Relaxed structures from a DFT study of CoCp(CO)2 adsorbed on bare bixbyite Y2O3(111)

They can include metastable forms and reference structures, such as a clean host or a free molecule. Learned potentials proposed many of the starting structures, and made any amorphous part.

A slab (C7CoH5O74Y48), relaxed in r2SCAN+rVV10 with the first 40 atoms held:
135
Lattice="14.9658 0 0 -7.4829 12.9608 0 0 0 29" pbc="T T F"
O -0.028 6.558 5
O -1.793 9.699 5
O 1.81 9.658 5.001
O 3.585 6.307 5.317
O -3.818 6.697 5.316
O 0.222 12.912 5.317
O 9.199 3.11 5.449
O 7.665 6.412 5.45
O 10.955 0.029 5.457
O 5.573 3.434 5.451
O 2.027 3.454 5.459
O 9.457 9.473 5.458
Y 7.277 2.026 5.811
Y 9.565 5.29 5.811
Y 5.596 5.64 5.811
Y -0.003 8.639 5.75
Y -1.866 5.791 5.893
Y 3.393 8.45 5.894
Y -1.538 11.675 5.894
Y 11.103 2.109 6.04
Y 3.754 2.286 6.041
Y 1.62 5.535 6.039
Y 7.582 8.562 6.041
Y -3.504 8.785 6.039
Y 1.873 11.597 6.039
Y 0.318 2.337 6.259
Y -5.621 11.512 6.259
Y 5.294 12.068 6.259
O 1.976 0.774 6.368
O 13.301 1.325 6.368
O 7.161 10.857 6.368
O 5.379 0.816 6.641
O 11.563 4.25 6.64
O 5.496 7.889 6.642
O -0.355 4.382 6.806
O 3.86 10.463 6.805
O -3.515 11.072 6.805
O -1.696 7.598 7.076
O 1.743 7.694 7.076
O -0.058 10.624 7.076
O 7.554 2.289 7.976
O 5.683 5.279 7.977
O 9.204 5.403 7.974
O 10.997 1.898 8.212
O 3.623 2.481 8.214
O 7.815 8.578 8.214
O 0.296 2.101 8.442
O 2.008 5.13 8.354
O -4.057 8.652 8.356
O -5.795 11.648 8.441
O 2.024 12.142 8.366
O 5.497 12.158 8.443
Y 2.14 0.872 8.818
Y 5.586 1.349 8.813
Y 13.132 1.409 8.837
Y 11.015 4.161 8.805
Y 5.848 7.463 8.809
Y 7.165 10.674 8.833
Y 0.008 4.321 9.014
Y 7.481 4.329 9.017
Y -3.726 10.782 9.017
Y 3.711 10.794 9.039
Y 9.106 1.19 9.209
Y 3.945 4.486 9.217
Y 1.826 7.25 9.21
Y 9.38 7.299 9.222
Y -2.14 7.734 9.187
Y 0.281 10.937 9.227
O -0.284 6.509 9.589
O 1.952 9.455 9.63
O -1.701 9.91 9.575
O -2.007 3.51 9.68
O 5.443 9.474 9.68
O -3.43 12.941 9.697
O 7.135 0.099 9.849
O 11.315 6.14 9.82
O 3.966 6.738 9.812
O 5.746 3.253 10.041
O 9.289 3.373 10.049
O 7.41 6.364 10.06
O 13.221 0.944 10.968
O 1.709 1.023 10.964
O 7.551 10.981 10.96
O 0.361 4.247 11.231
O -3.923 10.572 11.266
O 3.592 11.15 11.26
O 9.487 0.771 11.395
O 3.399 4.381 11.396
O 9.599 7.851 11.388
O 1.663 7.311 11.646
O -1.977 7.808 11.565
O 0.223 10.789 11.577
Y -0.305 6.294 11.774
Y -1.862 9.948 11.799
Y 2.136 9.543 11.868
Y 7.529 0.14 12.035
Y -1.619 3.111 11.994
Y 11.212 6.354 11.991
Y 3.846 6.542 11.986
Y 5.593 10.006 11.987
Y -4.044 12.827 11.95
Y 1.871 2.85 12.14
Y 9.017 9.923 12.15
Y 11.576 0.19 12.169
Y 9.389 3.045 12.217
Y 5.404 3.369 12.204
Y 7.678 6.627 12.227
Y 14.951 0.004 12.282
O 7.317 2.284 12.509
O 4.01 8.611 12.532
O -2.025 5.191 12.59
O 9.388 5.231 12.582
O 5.763 5.542 12.574
O 3.844 1.904 12.686
O 11.387 2.347 12.712
O 7.26 8.703 12.713
O 0.037 2.081 13.03
O -5.688 11.925 13.034
O 5.679 11.943 13.039
O -2.029 12.056 12.957
H -3.901 8.798 13.459
C -1.256 11.65 13.997
O 1.128 9.399 14.163
O -0.27 12.375 14.251
C -3.463 9.063 14.417
C -0.002 9.6 14.438
Co -1.604 9.958 14.74
H -4.186 11.148 14.756
H -2.318 7.214 14.969
C -3.62 10.298 15.114
C -2.647 8.213 15.22
C -2.326 8.921 16.418
C -2.925 10.199 16.359
H -2.862 10.974 17.106
H -1.697 8.55 17.211

A slab (C7CoH5O74Y48), relaxed in r2SCAN+rVV10 with the first 40 atoms held:
135
Lattice="14.9658 0 0 -7.4829 12.9608 0 0 0 29" pbc="T T F"
O -0.028 6.558 5
O -1.793 9.699 5
O 1.81 9.658 5.001
O 3.585 6.307 5.317
O -3.818 6.697 5.316
O 0.222 12.912 5.317
O 9.199 3.11 5.449
O 7.665 6.412 5.45
O 10.955 0.029 5.457
O 5.573 3.434 5.451
O 2.027 3.454 5.459
O 9.457 9.473 5.458
Y 7.277 2.026 5.811
Y 9.565 5.29 5.811
Y 5.596 5.64 5.811
Y -0.003 8.639 5.75
Y -1.866 5.791 5.893
Y 3.393 8.45 5.894
Y -1.538 11.675 5.894
Y 11.103 2.109 6.04
Y 3.754 2.286 6.041
Y 1.62 5.535 6.039
Y 7.582 8.562 6.041
Y -3.504 8.785 6.039
Y 1.873 11.597 6.039
Y 0.318 2.337 6.259
Y -5.621 11.512 6.259
Y 5.294 12.068 6.259
O 1.976 0.774 6.368
O 13.301 1.325 6.368
O 7.161 10.857 6.368
O 5.379 0.816 6.641
O 11.563 4.25 6.64
O 5.496 7.889 6.642
O -0.355 4.382 6.806
O 3.86 10.463 6.805
O -3.515 11.072 6.805
O -1.696 7.598 7.076
O 1.743 7.694 7.076
O -0.058 10.624 7.076
O 7.551 2.275 7.978
O 5.686 5.27 7.974
O 9.208 5.401 7.981
O 10.996 1.897 8.215
O 3.627 2.474 8.215
O 7.821 8.572 8.215
O 0.285 2.117 8.441
O 2.015 5.122 8.353
O -4.052 8.64 8.366
O -5.804 11.65 8.443
O 2.03 12.134 8.355
O 5.509 12.165 8.44
Y 5.574 1.329 8.809
Y 13.133 1.419 8.819
Y 11.003 4.162 8.817
Y 5.849 7.454 8.81
Y 7.172 10.667 8.834
Y 2.131 0.882 8.859
Y 0.006 4.336 9.02
Y 7.474 4.312 9.016
Y -3.745 10.787 9.024
Y 3.738 10.807 9.013
Y 9.103 1.173 9.224
Y 3.951 4.467 9.221
Y 1.855 7.234 9.185
Y 9.379 7.288 9.223
Y -2.141 7.73 9.217
Y 0.299 10.917 9.201
O -0.259 6.54 9.569
O 1.985 9.458 9.585
O -1.692 9.932 9.609
O -2.014 3.519 9.692
O 5.441 9.466 9.676
O -3.444 12.935 9.687
O 7.14 0.053 9.822
O 3.986 6.724 9.829
O 11.318 6.13 9.868
O 9.272 3.349 10.047
O 5.755 3.228 10.055
O 7.401 6.355 10.056
O 13.213 0.962 10.957
O 1.691 1.064 10.983
O 7.535 10.97 10.961
O -3.983 10.497 11.24
O 3.619 11.145 11.231
O 0.284 4.282 11.256
O 9.46 0.741 11.405
O 3.383 4.369 11.368
O 9.562 7.824 11.414
O 1.706 7.337 11.562
O -1.974 7.793 11.604
O 0.307 10.719 11.668
Y -0.208 6.379 11.786
Y 2.191 9.538 11.768
Y -1.877 10.043 11.79
Y 7.367 0.053 11.995
Y -1.603 3.046 11.961
Y 3.832 6.505 12.006
Y 5.594 9.998 11.994
Y -3.989 12.818 11.999
Y 11.562 0.193 12.143
Y 11.085 6.439 12.063
Y 1.856 2.898 12.228
Y 9.34 2.989 12.21
Y 5.382 3.332 12.223
Y 7.628 6.603 12.225
Y 9.004 9.928 12.163
Y -7.477 12.953 12.271
O 9.331 5.192 12.529
O 7.278 2.205 12.577
O 5.737 5.511 12.59
O 3.997 8.597 12.587
O -1.988 12.094 12.566
O 3.804 1.936 12.731
O 11.384 2.375 12.68
O 7.238 8.684 12.714
O -1.912 5.188 12.945
O -0.026 2.056 13.017
O -5.699 11.899 13.039
O 5.661 11.944 13.022
C -1.907 6.048 13.998
H 0.154 9.405 13.98
O 1.586 4.598 14.118
O -3.031 6.548 14.265
C 0.729 5.374 14.36
Co -0.295 6.634 14.775
C 0.06 8.708 14.806
H 2.159 8.028 15.176
H -2.139 8.697 15.222
C 1.116 8.019 15.463
C -1.142 8.386 15.494
C 0.56 7.304 16.571
C -0.834 7.533 16.594
H 1.114 6.672 17.246
H -1.545 7.119 17.29

A slab (C7CoH5O74Y48), relaxed in r2SCAN+rVV10 with the first 40 atoms held:
135
Lattice="14.9658 0 0 -7.4829 12.9608 0 0 0 29" pbc="T T F"
O -0.028 6.558 5
O -1.793 9.699 5
O 1.81 9.658 5.001
O 3.585 6.307 5.317
O -3.818 6.697 5.316
O 0.222 12.912 5.317
O 9.199 3.11 5.449
O 7.665 6.412 5.45
O 10.955 0.029 5.457
O 5.573 3.434 5.451
O 2.027 3.454 5.459
O 9.457 9.473 5.458
Y 7.277 2.026 5.811
Y 9.565 5.29 5.811
Y 5.596 5.64 5.811
Y -0.003 8.639 5.75
Y -1.866 5.791 5.893
Y 3.393 8.45 5.894
Y -1.538 11.675 5.894
Y 11.103 2.109 6.04
Y 3.754 2.286 6.041
Y 1.62 5.535 6.039
Y 7.582 8.562 6.041
Y -3.504 8.785 6.039
Y 1.873 11.597 6.039
Y 0.318 2.337 6.259
Y -5.621 11.512 6.259
Y 5.294 12.068 6.259
O 1.976 0.774 6.368
O 13.301 1.325 6.368
O 7.161 10.857 6.368
O 5.379 0.816 6.641
O 11.563 4.25 6.64
O 5.496 7.889 6.642
O -0.355 4.382 6.806
O 3.86 10.463 6.805
O -3.515 11.072 6.805
O -1.696 7.598 7.076
O 1.743 7.694 7.076
O -0.058 10.624 7.076
O 7.556 2.283 7.974
O 5.681 5.271 7.978
O 9.213 5.397 7.976
O 10.998 1.9 8.212
O 3.623 2.483 8.212
O 7.817 8.578 8.214
O 0.29 2.111 8.44
O 2.017 5.134 8.365
O -4.039 8.653 8.355
O -5.814 11.65 8.444
O 2.036 12.146 8.355
O 5.501 12.148 8.44
Y 2.131 0.883 8.844
Y 5.574 1.335 8.804
Y 13.137 1.412 8.832
Y 11.02 4.161 8.809
Y 5.85 7.443 8.816
Y 7.167 10.664 8.819
Y 0.004 4.34 9.033
Y 7.487 4.314 9.012
Y -3.748 10.79 9.015
Y 3.719 10.793 9.013
Y 9.111 1.185 9.223
Y 3.952 4.477 9.214
Y 1.843 7.246 9.228
Y 9.398 7.3 9.212
Y -2.108 7.748 9.211
Y 0.283 10.945 9.184
O -0.27 6.529 9.632
O 1.946 9.481 9.559
O -1.701 9.945 9.598
O -2.008 3.501 9.675
O 5.438 9.456 9.7
O -3.446 12.941 9.68
O 7.139 0.084 9.819
O 11.341 6.159 9.813
O 3.993 6.726 9.867
O 5.755 3.224 10.046
O 7.428 6.355 10.033
O 9.286 3.36 10.059
O 13.203 0.921 10.958
O 1.688 1.05 10.976
O 7.517 10.954 10.967
O 0.365 4.242 11.237
O -3.991 10.518 11.232
O 3.636 11.064 11.268
O 9.475 0.721 11.39
O 3.397 4.351 11.393
O 9.574 7.824 11.391
O 1.735 7.391 11.579
O 0.273 10.768 11.598
O -1.958 7.86 11.692
Y 2.064 9.604 11.786
Y -1.887 10.079 11.779
Y -0.268 6.289 11.875
Y 7.374 0.076 11.991
Y -1.626 3.096 11.986
Y 11.231 6.361 11.987
Y 5.65 10.046 11.959
Y -3.989 12.814 11.993
Y 3.82 6.363 12.059
Y 9.016 9.911 12.149
Y 11.56 0.174 12.157
Y 1.847 2.852 12.197
Y 9.381 2.995 12.225
Y 5.414 3.305 12.207
Y 7.706 6.591 12.188
Y 0.006 0.008 12.28
O -2.042 5.165 12.52
O 5.8 5.484 12.494
O 7.313 2.22 12.588
O 9.403 5.199 12.573
O -1.984 12.127 12.567
O 3.815 1.928 12.725
O 11.38 2.306 12.723
O 7.214 8.668 12.715
O 4.023 8.598 12.932
O 0.005 2.06 13.044
O -5.702 11.887 13.03
O 5.687 11.919 13.026
C 3.178 8.43 13.977
O 0.824 5.947 14.055
O 2.301 9.314 14.116
C 1.882 6.307 14.463
H 6.085 7.52 14.752
Co 3.343 6.883 15.012
H 5.442 4.923 15.089
C 5.369 7.11 15.451
C 5.013 5.755 15.622
C 4.563 7.891 16.356
H 4.596 8.965 16.455
C 3.978 5.694 16.604
H 3.474 4.798 16.933
C 3.721 7.015 17.076
H 2.986 7.297 17.812
